Relaxed point defects in Ti3N4 (C2/m)

Each is one defect in a periodic cell, named by the atoms that it adds and removes. Nearby atoms may have rearranged, and its site needn't be the most stable one. Unless it was free, the lattice is the bulk crystal's, which may come from another functional.

One interstitial H atom (HN24Ti18), relaxed in r2SCAN with the lattice free:
43
Lattice="-3.8651 -4.4543 -4.9696 7.7303 0 9.9391 -9.8377 0 0.3145" pbc="T T T"
N -7.977 -2.996 -2.901
Ti -4.346 -2.97 -2.445
N -10.609 -2.991 -1.639
Ti -2.003 -1.533 -1.117
Ti -6.922 -2.987 -0.952
N -3.307 -2.981 -0.696
N -8.199 -1.515 -0.538
N -1.587 -1.514 0.785
N -6.491 -0.023 0.933
N -6.5 -2.989 0.952
Ti -2.91 -2.977 1.216
Ti -2.786 -0.023 1.333
Ti -7.771 -1.501 1.366
N 0.8 -2.993 1.895
N 0.814 -0.023 1.907
N -4.112 -1.505 2.068
Ti -0.481 -1.531 2.525
Ti -5.436 -2.99 2.704
Ti -5.409 -0.023 2.705
N -1.814 -3.009 3.133
N -1.809 -0.023 3.14
N -6.744 -1.51 3.33
Ti 1.85 -0.023 3.815
Ti 1.863 -2.968 3.852
Ti -3.057 -1.514 4.018
N 0.558 -1.52 4.273
N -4.334 -2.986 4.431
N -4.327 -0.023 4.437
N 2.261 -0.023 5.73
N 2.278 -2.987 5.755
N -2.635 -1.512 5.922
Ti 0.955 -1.524 6.186
Ti -3.906 -3 6.335
Ti -3.907 -0.023 6.356
N 4.665 -1.509 6.865
N -0.269 -0.023 7.039
Ti 3.299 -0.023 7.342
Ti -1.571 -1.511 7.674
N 2.051 -1.493 8.102
N -2.904 -0.023 8.305
Ti 0.784 -0.023 8.945
N 4.371 -0.023 9.282
H 3.415 -0.023 9.654
